Relaxed surfaces of BiCrO3 (Pnma)

Miller indices refer to the conventional cell with roughly a = 5.5 Å, b = 7.8 Å, c = 5.4 Å. A slab's termination, or an adsorbate's site, needn't be the most stable one. Unless it was free, the lattice is the bulk crystal's, which may come from another functional.

A (201) slab (20 Bi, 20 Cr and 60 O atoms), relaxed in r2SCAN+U with the first 35 atoms held:
100
Lattice="7.7409 0 0 0 12.1626 0 0 0 26.7274" pbc="T T F"
O 4.2 0.289 11.311
O 7.411 0.289 11.311
Bi 1.935 8.246 11.303
O 5.806 2.611 11.381
O 4.2 6.85 11.558
O 7.411 6.85 11.558
Bi 5.806 4.812 12.066
O 5.806 10.25 12.184
Cr 0 10.733 12.284
Cr 3.87 10.733 12.284
O 1.935 11.216 12.384
Bi 1.935 4.491 12.502
O 0.329 2.454 13.011
O 3.541 2.454 13.011
O 1.935 6.692 13.187
Bi 5.806 1.057 13.266
O 0.329 9.014 13.257
O 3.541 9.014 13.257
Cr 0 7.054 13.523
Cr 3.87 7.054 13.523
Bi 1.935 0.888 13.78
O 4.2 5.094 13.788
O 7.411 5.094 13.788
O 5.806 7.415 13.858
O 4.2 11.654 14.035
O 7.411 11.654 14.035
Bi 5.806 9.616 14.543
O 5.806 2.891 14.661
Cr 0 3.374 14.761
Cr 3.87 3.374 14.761
O 1.935 3.857 14.861
Bi 1.935 9.295 14.979
O 0.329 7.258 15.488
O 3.541 7.258 15.488
O 1.935 11.496 15.664
O 5.791 0.953 7.216
O 1.928 1.522 7.447
Cr 3.863 1.048 7.59
Cr 7.72 1.044 7.584
Bi 1.906 7.115 7.751
Bi 5.631 3.865 8.131
O 3.671 4.923 8.085
O 0.326 5.006 8.064
O 1.929 9.288 8.174
O 0.161 11.558 8.38
O 3.702 11.569 8.401
O 3.936 7.654 8.724
O 7.673 7.66 8.713
Cr 0.046 9.589 8.683
Cr 3.816 9.574 8.686
Bi 1.824 3.502 8.802
O 5.801 9.867 8.941
O 4.247 2.225 9.015
O 7.447 2.213 9.012
O 5.812 5.373 9.637
Bi 5.8 12.037 9.58
Cr 7.729 5.901 9.749
Cr 3.887 5.908 9.77
O 1.942 6.342 9.8
Bi 1.931 11.908 10.14
O 0.346 9.803 10.535
O 3.515 9.807 10.535
O 1.939 1.902 10.714
O 0.34 4.212 10.752
O 3.583 4.238 10.813
Bi 5.808 8.379 10.906
Cr 3.887 2.292 11.065
Cr 7.725 2.273 11.062
O 0.439 1.637 15.735
O 3.447 1.631 15.718
Bi 5.802 5.888 15.75
O 4.116 9.844 16.072
O 7.501 9.849 16.067
Cr 0.034 11.79 16.076
Cr 3.833 11.792 16.077
Bi 1.927 5.69 16.289
O 4.167 4.386 16.439
O 7.462 4.41 16.428
O 5.806 11.991 16.7
O 5.802 7.748 17.094
Cr 3.877 8.267 17.221
Cr 7.725 8.275 17.222
Bi 5.759 2.222 17.287
O 1.931 8.849 17.375
Bi 1.855 1.875 17.617
O 3.4 11.817 17.965
O 0.515 11.883 17.952
O 1.927 4.213 18.102
Cr 3.908 4.517 18.32
Cr 7.693 4.53 18.311
O 0.084 6.547 18.279
O 3.78 6.542 18.278
O 7.522 2.634 18.545
O 4.103 2.643 18.598
O 5.803 4.89 18.701
Bi 5.763 10.874 18.71
O 4.36 9.271 18.809
O 7.243 9.316 18.782
Bi 1.924 10.494 18.793
Bi 5.796 7.052 19.2

A (121) slab (16 Bi, 16 Cr and 48 O atoms), relaxed in r2SCAN+U:
80
Lattice="7.7643 0 0 -0.2388 10.9613 0 0 0 25.0698" pbc="T T F"
O 3.547 1.508 7.425
O 4.078 7.162 7.418
O 7.254 9.312 7.411
O 7.558 3.663 7.581
O 1.903 5.561 7.966
Bi 1.981 2.839 8.157
Bi 5.723 2.769 8.299
Bi 2.006 7.884 8.252
Cr 3.955 0.079 8.519
O 6.016 0.553 8.482
Cr 0.034 5.29 8.549
Cr 3.853 5.614 8.52
Bi 5.847 8.064 8.499
Cr -0.1 10.752 8.484
O 1.876 10.354 8.653
O 5.791 5.402 8.799
O 0.71 1.585 9.519
O 3.501 3.857 9.529
O 0.283 7.097 9.511
O 4.343 9.405 9.568
O 3.305 6.818 9.894
O 3.794 1.027 10.156
O 0.385 4.39 10.153
O 7.417 9.874 10.158
O 5.956 2.733 10.533
Bi 1.882 0.023 11.008
Bi 5.838 0.144 11.019
Cr 0.161 2.705 11.128
Cr 3.981 2.74 11.147
Cr 3.888 8.245 11.134
Cr 0.014 8.183 11.164
Bi 6.126 5.37 11.349
O 5.826 7.732 11.264
O 1.954 8.709 11.263
Bi 2.116 5.289 11.377
O 2.065 2.819 11.641
O 4.256 4.395 12.21
O 7.591 1.109 12.313
O 0.392 6.581 12.314
O 4.343 9.745 12.398
O 7.423 3.908 12.672
O 4.413 1.583 12.757
O 3.61 7.072 12.756
O 7.51 9.258 12.86
O 1.937 10.834 13.428
Bi 5.64 8.283 13.721
Bi 1.886 8.364 13.693
O 2.047 4.944 13.807
O 5.94 5.921 13.806
Cr 0.113 5.408 13.936
Cr 3.988 5.47 13.906
Cr 0.021 10.913 13.923
Cr 3.841 10.948 13.942
Bi 6.167 2.548 14.051
Bi 2.358 2.668 14.062
O 5.81 10.92 14.537
O 0.447 1.664 14.914
O 4.349 3.779 14.912
O 3.616 9.263 14.917
O 0.696 6.835 15.176
O 7.423 4.248 15.502
O 0.5 9.796 15.541
O 3.531 1.107 15.551
O 3.719 6.556 15.558
O 5.975 8.251 16.271
O 2.126 3.299 16.417
Cr 3.967 8.363 16.521
O 5.989 2.139 16.588
Cr 0.286 2.613 16.551
Cr 4.102 2.901 16.586
Bi 5.918 5.589 16.571
Cr 0.148 8.039 16.55
Bi 1.996 5.769 16.817
Bi 6.043 10.884 16.771
Bi 2.02 10.814 16.912
O 2.098 8.092 17.104
O 4.208 9.99 17.489
O 0.693 1.183 17.645
O 4.512 4.341 17.658
O -0.076 6.491 17.651

A (031) slab (20 Bi, 20 Cr and 60 O atoms), relaxed in r2SCAN+U:
100
Lattice="5.574 0 0 0 17.9682 0 0 0 26.1029" pbc="T T F"
Cr 2.687 16.782 7.594
O 1.069 16.149 7.712
Bi 0.379 11.616 7.755
O 0.235 2.027 7.938
Bi 2.402 2.712 7.924
O 4.065 15.757 7.856
O 2.441 11.111 8.1
O 4.189 7.035 8.185
O 1.595 7.313 8.182
O 1.251 4.499 8.418
Cr 2.763 5.831 8.489
Cr 5.542 14.703 8.483
O 1.484 13.504 8.639
O 2.882 0.325 8.665
O 5.441 9.872 8.808
O 3.872 4.145 8.901
Bi 2.985 8.968 8.888
O 4.532 13.063 8.908
Bi 5.372 0.2 9.019
Cr 0.002 3.31 9.443
Cr 2.785 12.322 9.562
Bi 0.107 6.801 9.674
O 1.792 2.431 10.018
O 4.516 1.8 10.32
O 0.155 15.284 10.294
Bi 2.45 15.508 10.322
O 2.696 6.116 10.35
O 1.252 11.489 10.595
Cr 2.799 0.851 10.659
Cr 0.011 9.944 10.726
O 3.993 11.158 10.73
O 1.625 8.718 10.778
O 4.365 8.352 10.869
O 1.1 17.801 10.858
O 5.435 4.33 11.139
O 2.924 13.593 11.163
Bi 3.171 4.23 11.261
O 3.834 17.241 11.257
Bi 5.318 13.005 11.373
Cr 2.789 7.458 11.799
Cr 5.554 16.464 11.881
Bi 0.351 1.826 12.536
Bi 2.563 10.806 12.492
O 1.71 15.621 12.464
O 2.656 1.32 12.608
O 3.974 6.076 12.734
O 1.264 6.531 12.714
O 0.162 10.288 12.759
O 4.408 15.225 12.89
Cr 0.067 4.992 12.979
Cr 2.854 13.997 13.124
O 1.621 3.764 13.213
O 2.949 8.701 13.344
O 4.051 12.458 13.389
O 1.187 12.913 13.369
O 5.443 17.669 13.495
O 4.496 3.367 13.639
Bi 5.35 8.183 13.61
Bi 3.138 17.162 13.567
Cr 2.767 2.525 14.222
Cr 0.002 11.531 14.303
Bi 2.531 5.984 14.73
O 1.047 1.747 14.846
Bi 0.384 14.759 14.842
O 0.137 5.396 14.94
O 2.648 14.659 14.964
O 3.887 1.188 15.244
O 1.578 10.637 15.234
O 4.412 10.27 15.325
Cr 0.012 0.169 15.444
O 1.206 7.831 15.373
Cr 2.798 9.045 15.376
O 4.039 7.5 15.508
Bi 5.237 3.481 15.781
O 2.942 3.705 15.809
O 5.483 12.872 15.753
O 1.729 17.189 15.783
O 4.579 16.557 16.084
Bi 2.894 12.188 16.429
Cr 5.572 6.667 16.541
Cr 2.789 15.679 16.66
Bi 2.585 0.821 17.084
O 1.745 5.926 17.195
Bi 0.198 10.021 17.214
O 1.085 14.844 17.202
O 2.654 9.116 17.295
O 0.095 0.695 17.438
O 4.271 5.485 17.464
Cr 2.755 4.286 17.62
Cr 5.55 13.158 17.614
O 4.038 14.49 17.685
O 4.382 11.675 17.92
O 1.402 11.954 17.917
O 5.228 7.878 18.002
O 1.278 3.232 18.247
Bi 5.189 16.276 18.179
O 3.022 16.962 18.165
Bi 3.166 7.373 18.348
O 3.856 2.84 18.391
Cr 5.474 2.207 18.509

A (111) slab (12 Bi, 12 Cr and 36 O atoms), relaxed in r2SCAN+U with the first 23 atoms held:
60
Lattice="7.7643 0 0 3.7627 8.659 0 0 0 24.8118" pbc="T T F"
Bi 6.104 7.711 10.644
Bi 9.927 7.684 10.699
O 3.766 3.257 10.893
O 5.944 5.054 10.89
O 4.435 0.563 11.213
Cr 4.002 5.181 11.372
Cr 7.884 5.181 11.372
O 7.57 1.141 11.531
O 9.824 5.308 11.854
O 4.237 7.106 11.852
Bi 5.84 2.679 12.046
Bi 1.899 2.651 12.101
O 7.458 6.8 12.462
O 2.181 0.445 12.92
O 7.57 4.012 12.971
Cr 4.002 8.641 13.107
Cr 7.884 8.641 13.107
O 4.435 4.612 13.243
O 9.824 8.179 13.294
O 4.547 1.824 13.752
Bi 10.106 5.972 14.113
Bi 6.164 5.945 14.168
O 2.181 3.316 14.359
Bi 2.366 0.943 7.399
O 9.698 6.666 7.562
O 7.469 5.002 7.695
O 8.429 2.293 7.83
O 3.544 2.679 7.989
Cr 7.822 6.887 8.068
Cr 3.667 7.012 8.133
O 5.738 7.179 8.171
O 4.165 0.142 8.414
Bi 9.409 4.216 8.399
Bi 5.646 4.347 8.691
O 11.216 8.569 9.064
O 3.637 5.744 9.501
Cr 4.063 1.702 9.613
Cr 7.882 1.715 9.604
O 5.978 2.342 9.56
O 2.083 1.199 9.739
O 8.112 6.442 9.879
O 8.341 3.591 10.247
O 7.843 1.484 14.43
O 4.299 7.362 14.652
Cr 4.088 3.399 14.82
Cr 8.004 3.463 14.836
O 7.694 8.142 15.111
O 6.073 3.746 15.195
O 8.197 5.385 15.249
Bi 5.854 0.765 15.594
O 3.91 4.958 16.146
Bi 1.611 1.296 16.155
Cr 7.947 6.814 16.381
O 9.839 7.179 16.384
O 4.35 2.345 16.525
Cr 4.07 6.945 16.491
O 8.15 2.915 16.673
O 6.066 6.413 16.741
O 0.308 0.027 17.16
Bi 5.558 4.05 17.225

A (201) slab (20 Bi, 20 Cr and 60 O atoms), relaxed in r2SCAN+U:
100
Lattice="7.7409 0 0 0 12.1626 0 0 0 26.8454" pbc="T T F"
O 2.397 2.115 6.841
Cr 3.609 1.09 7.555
Bi 1.973 7.153 7.683
O 0.228 4.9 8.004
O 3.448 5.035 7.985
O 3.698 11.517 7.964
Bi 6.065 3.799 8.054
O 1.941 9.304 8.116
O 0.202 11.526 8.404
Bi 2.005 3.524 8.515
O 7.661 7.624 8.631
Cr 0.056 9.594 8.599
Cr 3.827 9.656 8.552
O 3.947 7.679 8.659
O 5.815 9.916 8.803
O 4.206 2.141 8.945
O 7.176 2.251 9.047
Bi 6.114 0.071 9.288
O 5.791 5.336 9.535
Cr 3.858 5.894 9.669
Cr 7.719 5.933 9.688
O 1.916 6.351 9.747
Bi 1.837 11.915 9.955
O 3.567 9.813 10.427
O 0.316 9.761 10.468
O 1.903 1.888 10.638
Bi 5.767 8.437 10.642
O 3.549 4.226 10.735
O 0.24 4.288 10.822
Cr 3.869 2.259 10.939
Cr 7.697 2.343 10.948
O 7.449 0.276 11.07
O 4.309 0.328 11.259
Bi 1.959 8.234 11.266
O 5.783 2.642 11.381
O 7.384 6.878 11.445
O 4.18 6.86 11.454
Bi 5.794 4.835 11.962
O 5.798 10.19 12.062
Cr 3.879 10.762 12.146
Cr 7.718 10.708 12.173
O 1.911 11.237 12.172
Bi 1.921 4.46 12.364
O 0.335 2.492 12.922
O 3.599 2.433 12.952
Bi 5.651 1.078 13.145
O 1.913 6.665 13.054
O 0.379 9.002 13.099
O 3.452 9.001 13.082
Cr 3.852 7.05 13.43
Cr 7.722 7.058 13.415
Bi 1.78 0.868 13.701
O 4.249 5.106 13.745
O 7.323 5.107 13.762
O 5.784 7.443 13.792
O 4.206 11.616 13.922
O 7.469 11.675 13.892
Bi 5.791 9.648 14.482
O 5.781 2.871 14.673
Cr 0.008 3.346 14.698
Cr 3.848 3.4 14.672
O 1.927 3.918 14.782
Bi 1.924 9.274 14.884
O 0.309 7.248 15.391
O 3.515 7.23 15.4
O 1.913 11.466 15.464
O 0.437 1.617 15.585
Bi 5.83 5.874 15.579
O 3.578 1.669 15.775
Cr 3.826 11.765 15.897
Cr 7.739 11.848 15.906
O 4.111 9.82 16.022
O 7.42 9.882 16.109
O 5.773 0.057 16.207
Bi 1.897 5.67 16.203
O 4.185 4.349 16.376
O 7.438 4.295 16.418
Bi 5.709 2.193 16.891
O 5.787 7.757 17.098
Cr 3.849 8.175 17.157
Cr 7.729 8.214 17.176
O 1.921 8.771 17.309
Bi 2.244 1.874 17.557
O 3.306 11.856 17.798
O 0.335 11.966 17.9
O 1.944 4.192 18.042
Cr 3.926 4.513 18.245
O 0.076 6.429 18.186
O 3.791 6.484 18.214
Cr 7.698 4.452 18.292
Bi 5.876 10.584 18.33
O 4.074 2.583 18.44
O 5.811 4.804 18.727
O 4.099 9.208 18.84
Bi 2.195 10.308 18.791
O 7.567 2.59 18.879
O 7.319 9.073 18.859
Bi 5.843 6.955 19.163
Cr 7.479 0.855 19.289
O 6.267 11.993 20.005

A (120) slab (16 Bi, 16 Cr and 48 O atoms), relaxed in r2SCAN+U:
80
Lattice="5.4051 0 0 0 13.572 0 0 0 26.9316" pbc="T T F"
O 5.309 1.019 7.123
O 1.057 7.94 7.599
Bi 0.039 12.534 7.579
Bi 0.174 5.782 7.846
Cr 0.215 2.533 8.046
O 2.117 12.749 7.953
O 1.569 3.86 8.111
O 3.421 6.317 8.229
Cr 5.265 9.234 8.238
O 3.502 10.002 8.268
O 4.448 3.841 8.83
O 0.887 10.595 8.964
Bi 2.58 8.092 9.249
Bi 2.743 0.93 9.369
Cr 2.792 4.788 9.387
Cr 2.607 11.423 9.351
O 4.36 12.731 9.528
O 0.527 1.616 9.671
O 1.112 5.948 9.833
O 4.863 8.303 9.786
O 1.759 12.896 10.494
O 3.979 5.598 10.736
Cr 0.032 0.216 10.998
Bi 0.005 3.56 11.011
O 2.253 3.639 11.003
O 3.048 10.344 11.043
Cr 5.284 6.971 11.153
Bi 5.24 10.373 11.287
O 3.778 1.275 11.395
O 1.036 8.402 12
O 1.054 1.341 12.236
O 3.819 7.707 12.254
O 5.007 12.457 12.422
Cr 2.653 2.46 12.592
Bi 2.795 5.642 12.637
Cr 2.674 9.232 12.709
O 0.328 5.911 12.785
Bi 2.687 12.834 12.853
O 4.141 3.675 13.128
O 4.367 10.009 13.445
O 1.664 10.758 13.487
O 1.438 3.519 13.805
O 3.031 1.283 14.148
Bi 5.389 7.931 14.08
Cr 5.377 11.534 14.224
Bi 0.092 1.551 14.295
Cr 5.356 4.734 14.341
O 2.303 8.309 14.51
O 3.756 5.853 14.697
O 1.117 13.058 14.678
O 3.74 12.365 14.932
O 1.074 5.92 15.538
Bi 2.538 10.394 15.645
Cr 2.582 0.223 15.78
Bi 2.709 3.632 15.922
O 4.956 3.555 15.93
Cr 2.734 6.978 15.935
O 0.346 10.422 15.89
O 1.276 1.596 16.196
O 4.461 7.869 16.439
O 3.814 1.247 17.1
O 2.16 12.462 17.146
O 3.229 5.577 17.261
O 1.657 8.035 17.406
Cr 0.09 2.405 17.545
Bi 0.039 6.263 17.564
Cr 5.309 9.343 17.582
Bi 5.282 12.672 17.683
O 3.589 10.171 17.968
O 1.746 3.353 18.102
O 0.72 0.876 18.702
O 0.798 10.764 18.664
Cr 2.562 11.532 18.694
O 4.272 3.335 18.821
Cr 2.917 4.661 18.887
O 4.819 8.016 18.979
Bi 2.878 1.413 19.087
O 3.76 12.827 19.332
Bi 2.741 8.232 19.354
O 2.606 6.175 19.809

A (011) slab (12 Bi, 12 Cr and 36 O atoms), relaxed in r2SCAN+U:
60
Lattice="5.574 0 0 0 9.4412 0 0 0 27.755" pbc="T T F"
Cr 2.792 7.643 7.731
O 1.734 2.165 7.946
O 1.251 6.841 7.86
Bi 2.238 4.224 8.075
O 4.101 6.606 8.195
Bi 0.288 0.425 8.338
O 4.49 2.021 8.64
O 2.707 9.229 8.632
O 0.307 4.548 8.799
Cr 0.061 6.406 9.367
Cr 2.829 1.554 9.45
O 5.45 8.324 10.029
O 2.835 3.541 10.065
O 1.032 1.224 10.343
Bi 5.255 3.218 10.42
O 1.572 6.109 10.681
Bi 3.075 7.875 10.782
O 4.386 5.805 10.915
O 3.856 0.959 11.052
Cr 5.556 0.083 11.617
Cr 2.765 4.837 11.639
O 1.14 3.953 12.383
O 1.618 8.634 12.384
Bi 0.288 6.338 12.692
O 4.391 8.323 12.733
Bi 2.572 1.736 12.798
O 3.907 3.616 12.779
O 0.124 1.378 13.144
O 2.658 6.164 13.12
Cr 5.558 3.248 13.839
Cr 2.771 7.977 13.916
O 2.911 0.407 14.611
O 5.445 5.062 14.635
Bi 5.359 0.048 14.957
O 1.604 2.902 15.022
O 1.12 7.61 14.976
Bi 3.075 4.888 15.063
O 4.405 2.591 15.371
O 3.927 7.272 15.372
Cr 2.769 1.702 16.138
Cr 5.552 6.389 16.116
O 1.069 0.826 16.703
O 1.599 5.421 16.84
Bi 0.288 3.35 16.973
O 4.359 5.116 17.074
Bi 2.468 8.007 17.335
O 3.819 0.56 17.412
O 2.663 2.902 17.726
O 0.048 7.684 17.69
Cr 0.042 0.231 18.305
Cr 2.848 4.819 18.388
O 3.094 6.677 18.956
O 5.494 1.997 19.123
O 1.703 9.204 19.115
Bi 3.075 1.359 19.417
O 1.314 4.62 19.56
Bi 5.025 7.001 19.68
O 4.521 9.06 19.809
O 4.038 4.385 19.895
Cr 0.005 3.583 20.024

A (211) slab (20 Bi, 20 Cr and 60 O atoms), relaxed in r2SCAN+U with the first 38 atoms held:
100
Lattice="9.4412 0 0 3.2525 10.4703 0 0 0 26.1488" pbc="T T F"
Cr 4.8 4.144 11.156
Cr 6.426 9.379 11.156
Bi 1.69 5.194 11.501
O 7.624 7.81 11.509
O 0.969 2.949 11.744
O 6.114 5.482 11.841
O 2.903 7.534 11.948
Bi 3.316 10.145 11.953
O 4.488 0.105 12.065
O 5.689 2.672 12.184
Cr 6.347 0.784 12.336
Cr 7.973 6.019 12.336
O 10.257 9.366 12.488
O 8.206 1.463 12.606
Bi 3.188 1.894 12.718
O 3.602 4.505 12.723
O 9.832 6.557 12.83
O 5.536 9.09 12.927
O 8.322 4.229 13.162
Bi 4.815 6.845 13.17
Cr 9.52 2.66 13.515
Cr 11.146 7.895 13.515
O 1.277 1.091 13.868
Bi 8.037 8.946 13.86
O 7.315 6.7 14.103
O 3.02 9.233 14.2
O 5.998 0.815 14.308
Bi 6.411 3.426 14.313
O 1.394 3.857 14.425
O 2.595 6.424 14.543
Cr 3.252 4.536 14.695
Cr 4.879 9.771 14.695
O 3.91 2.647 14.847
O 5.111 5.214 14.965
Bi 9.535 5.645 15.077
O 9.949 8.257 15.082
O 6.737 10.308 15.19
O 8.631 2.371 15.286
O 9.123 0.241 7.273
Bi 9.405 2.529 7.367
O 4.586 3.262 7.486
O 5.658 5.607 7.597
O 7.25 2.046 7.681
Cr 6.431 3.811 7.817
Bi 3.567 5.281 7.801
O 8.302 4.4 7.94
Cr 8.27 8.827 7.948
O 9.722 9.753 7.916
O 3.596 7.515 8.072
Bi 4.444 9.56 8.207
O 2.263 1.501 8.312
O 8.393 7.088 8.323
Cr 7.811 0.439 8.707
Bi 4.355 1.6 8.795
Cr 9.47 5.554 8.918
O 1.297 4.08 9.124
O 7.233 9.456 9.304
O 9.222 1.792 9.414
Bi 6.378 6.438 9.588
O 6.08 3.861 9.679
O 12.163 9.449 9.691
O 10.787 6.834 9.783
Cr 1.626 2.27 9.986
O 3.934 5.593 9.979
Cr 3.211 7.511 9.97
O 5.066 8.172 10.297
O 6.754 0.719 10.396
O 3.524 2.793 10.435
Bi 9.563 8.671 10.483
O 8.653 5.312 10.615
Bi 7.882 3.025 10.825
O 1.988 0.507 10.922
Bi 7.793 0.19 15.564
O 5.383 8.087 15.706
Cr 4.792 1.171 15.895
Cr 6.423 6.411 15.866
Bi 1.738 2.318 16.249
O 7.691 4.89 16.365
O 4.377 10.431 16.547
O 6.065 2.579 16.555
O 2.925 4.357 16.722
O 8.998 10.122 16.779
O 7.726 7.601 16.885
Cr 9.607 8.309 16.943
Cr 8.027 2.952 17.136
Bi 6.358 9.411 17.334
O 3.667 1.632 17.433
O 10.007 6.37 17.352
Bi 3.602 7.119 17.388
O 11.406 8.826 17.508
O 9.84 3.574 17.586
O 5.657 5.939 17.65
O 8.362 1.164 17.715
Bi 4.852 3.544 18.046
Cr 1.664 5.016 18.009
Cr 3.202 10.119 17.986
Bi 7.691 5.707 18.432
O 4.469 8.728 18.541
O 7.107 3.691 18.71
O 2.91 5.847 19.011

A (110) slab (12 Bi, 12 Cr and 36 O atoms), relaxed in r2SCAN+U with the first 22 atoms held:
60
Lattice="5.4051 0 0 0 9.5389 0 0 0 28.03" pbc="T T F"
Cr 0 0.116 11.753
Cr 2.703 4.886 11.753
O 4.323 5.816 12.481
Bi 2.745 7.928 12.667
O 3.178 3.238 12.777
O 3.784 0.511 12.866
O 1.082 1.349 12.902
O 0.475 8.162 12.992
Bi 0.043 3.471 13.101
O 1.621 5.584 13.287
Cr 2.703 1.745 14.015
Cr 0 6.514 14.015
O 3.784 7.444 14.743
Bi 5.362 0.018 14.929
O 4.93 4.866 15.038
O 4.323 2.14 15.128
O 1.621 2.978 15.164
O 2.227 0.252 15.253
Bi 2.66 5.1 15.363
O 1.082 7.213 15.549
Cr 0 3.373 16.277
Cr 2.703 8.143 16.277
Cr 2.953 1.569 7.697
O 4.405 2.534 7.857
Bi 2.827 4.795 8.11
O 3.167 9.387 8.119
O 3.7 6.652 8.522
O 0.729 4.8 8.577
O 1.03 7.549 8.604
O 1.641 2.246 8.719
Bi 0.076 9.483 8.733
Cr 0.063 3.188 9.436
Cr 2.686 7.971 9.477
O 3.708 4.127 10.036
Bi 0.012 6.276 10.101
O 4.403 8.513 10.441
O 4.94 1.555 10.451
O 1.59 9.306 10.587
O 2.253 6.564 10.808
Bi 2.648 1.867 10.932
O 1.112 3.806 11.051
O 4.399 8.911 16.957
O 3.772 3.842 17.28
O 1.126 4.648 17.287
O 3.171 6.472 17.273
Bi 2.735 1.898 17.395
Bi 0.007 6.642 17.395
O 0.297 1.902 17.692
O 1.663 8.731 17.953
Cr 5.317 0.047 18.539
Cr 2.68 4.951 18.552
O 3.721 0.873 19.222
O 2.234 3.223 19.297
Bi 0.253 2.773 19.719
O 4.236 5.157 19.749
O 4.805 8.026 19.652
O 1.6 6.086 19.782
Bi 2.526 8.81 19.933
O 0.919 0.765 20.084
Cr 5.34 6.395 20.269
